Relaxed structures from a DFT study of a free-standing (111) film of 8 cation layers cut from polar orthorhombic (Pca21) HfO2; polar axis c, with 1 × (OH⁻ added on the positive face and H⁺ added on the negative face) per 45 Å² cell

They can include metastable forms, forms that only their symmetry keeps from distorting, and reference structures, such as a clean host or a free molecule. Many lattices were held, and may come from another functional. Learned potentials proposed many of the starting structures, and made any amorphous part.

A film (2 H, 32 Hf and 65 O atoms), relaxed in r2SCAN+rVV10:
99
Lattice="7.1084 0 0 3.5377 6.319 0 0 0 38.6" pbc="T T F"
H 5.65 5.293 7.004
O 5.65 4.542 7.61
O 0.738 0.334 8.077
O 8.677 5.662 8.092
O 3.632 2.532 8.262
Hf 3.588 4.851 8.744
Hf 5.222 1.271 9.01
Hf 1.825 1.713 9.019
O 6.86 2.565 9.014
Hf 7.14 4.612 9.119
O 3.337 0.304 9.638
O 9.052 3.712 9.792
O 5.022 4.638 10.101
O 6.322 0.003 10.255
O 4.616 2.031 10.923
O 1.578 1.402 11.023
O 7.209 4.604 11.3
Hf 3.459 0.45 11.776
Hf 5.33 3.679 11.889
Hf 8.777 3.344 11.95
Hf 7.131 0.217 12.074
O 3.335 4.451 12.21
O 6.92 2.278 12.568
O 5.45 5.724 12.763
O 5.128 0.179 12.88
O 2.836 1.985 13.12
O 8.133 4.033 13.89
O 5.133 3.391 13.975
O 7.208 0.288 14.297
Hf 6.988 2.445 14.698
Hf 8.885 5.676 14.813
Hf 5.206 5.322 14.902
Hf 3.562 2.231 15.003
O 3.353 0.128 15.056
O 3.343 4.276 15.514
O 5.423 1.404 15.68
O 1.569 2.163 15.798
O 6.373 3.987 16.072
O 4.584 6.02 16.841
O 8.671 5.396 16.903
O 3.638 2.285 17.229
Hf 3.418 4.446 17.641
Hf 1.775 1.362 17.743
Hf 5.204 1.002 17.831
Hf 7.1 4.233 17.941
O 6.893 2.123 17.977
O 6.884 6.277 18.45
O 8.96 3.405 18.615
O 5.108 4.157 18.739
O 9.908 5.987 19.007
O 1.562 1.077 19.837
O 4.59 1.698 19.774
O 7.175 4.283 20.169
Hf 3.419 0.127 20.575
Hf 5.313 3.358 20.681
Hf 8.742 3.001 20.772
O 3.323 4.122 20.909
Hf 3.528 6.233 20.876
O 6.885 1.956 21.39
O 5.388 5.406 21.549
O 8.645 6.156 21.677
O 2.804 1.666 21.94
O 8.132 3.698 22.713
O 5.098 3.079 22.774
O 3.602 6.279 23.107
Hf 6.957 2.123 23.516
Hf 8.847 5.366 23.621
Hf 5.172 4.999 23.696
Hf 3.528 1.91 23.814
O 6.861 6.12 23.844
O 3.31 3.955 24.324
O 5.384 1.093 24.491
O 1.537 1.825 24.611
O 6.36 3.675 24.866
O 4.577 5.675 25.648
O 8.655 5.1 25.729
O 3.595 1.963 26.04
Hf 3.383 4.128 26.434
Hf 1.744 1.02 26.561
Hf 5.155 0.705 26.687
Hf 7.076 3.932 26.731
O 6.864 1.802 26.778
O 6.84 5.945 27.276
O 1.808 3.098 27.408
O 5.09 3.773 27.513
O 9.94 5.671 27.827
O 1.544 0.813 28.645
O 4.522 1.377 28.605
O 7.151 4.002 28.976
Hf 5.249 3.125 29.431
Hf 1.526 2.64 29.487
Hf 6.919 6.09 29.476
Hf 3.352 5.964 29.722
O 3.24 3.704 29.783
O 6.782 1.79 30.196
O 5.211 5.102 30.246
O 8.615 5.768 30.471
O 2.629 1.306 30.831
H 3.129 1.597 31.596

A film (2 H, 32 Hf and 65 O atoms), relaxed in r2SCAN+rVV10:
99
Lattice="7.1084 0 0 3.5377 6.319 0 0 0 38.8" pbc="T T F"
H 8.619 3.727 7.02
O 8.054 3.286 7.663
O 0.952 0.104 8.233
O 8.718 5.786 8.291
O 3.618 2.604 8.462
Hf 1.721 1.75 9.055
Hf 3.435 4.929 9.069
Hf 5.079 1.35 9.255
Hf 7.263 4.533 9.329
O 6.763 2.481 9.443
O 3.329 0.258 9.81
O 9.034 3.737 10.081
O 5.137 4.497 10.074
O 9.863 6.314 10.457
O 1.559 1.4 11.161
O 4.523 2.036 11.16
O 7.213 4.614 11.502
Hf 3.412 0.435 11.937
Hf 5.337 3.691 12.019
Hf 8.778 3.313 12.154
Hf 7.12 0.248 12.274
O 3.355 4.448 12.32
O 6.893 2.291 12.746
O 5.416 5.714 12.918
O 5.106 0.177 13.056
O 2.777 1.964 13.322
O 5.108 3.389 14.131
O 8.122 4.03 14.08
O 7.192 0.291 14.475
Hf 6.961 2.452 14.88
Hf 8.856 5.685 14.986
Hf 5.18 5.312 15.074
O 3.326 0.123 15.232
Hf 3.538 2.232 15.18
O 3.322 4.277 15.687
O 5.399 1.405 15.858
O 1.542 2.167 15.984
O 6.341 3.984 16.249
O 4.562 6.017 17.015
O 8.646 5.395 17.08
O 3.613 2.285 17.405
Hf 3.394 4.446 17.816
Hf 1.75 1.36 17.921
Hf 5.179 1.002 18.01
Hf 7.076 4.233 18.119
O 6.868 2.124 18.155
O 6.86 6.277 18.627
O 8.936 3.405 18.794
O 5.083 4.157 18.917
O 9.886 5.988 19.184
O 1.537 1.079 20.016
O 4.566 1.699 19.952
O 7.15 4.285 20.345
Hf 3.394 0.129 20.753
Hf 5.288 3.36 20.859
Hf 8.718 3.003 20.951
O 3.299 4.124 21.089
Hf 3.503 6.235 21.054
O 6.86 1.958 21.569
O 5.364 5.408 21.728
O 8.621 6.157 21.855
O 2.781 1.669 22.119
O 8.107 3.7 22.892
O 5.074 3.082 22.954
O 3.577 6.282 23.286
Hf 6.932 2.126 23.696
Hf 8.822 5.369 23.801
Hf 5.147 5.002 23.876
Hf 3.502 1.913 23.994
O 6.836 6.123 24.023
O 3.285 3.959 24.504
O 5.359 1.097 24.671
O 1.512 1.828 24.791
O 6.335 3.678 25.047
O 4.552 5.678 25.829
O 8.63 5.104 25.909
O 3.57 1.967 26.221
Hf 3.358 4.131 26.615
Hf 1.718 1.024 26.742
Hf 5.13 0.708 26.868
Hf 7.05 3.936 26.911
O 6.838 1.805 26.959
O 6.814 5.948 27.458
O 1.783 3.102 27.589
O 5.065 3.776 27.694
O 9.914 5.675 28.008
O 1.519 0.817 28.826
O 4.497 1.38 28.786
O 7.125 4.005 29.158
Hf 5.223 3.128 29.613
Hf 1.5 2.644 29.669
Hf 6.893 6.094 29.657
Hf 10.434 5.968 29.904
O 3.214 3.708 29.964
O 6.756 1.793 30.378
O 5.185 5.106 30.428
O 8.589 5.772 30.653
O 2.604 1.31 31.012
H 3.101 1.598 31.78
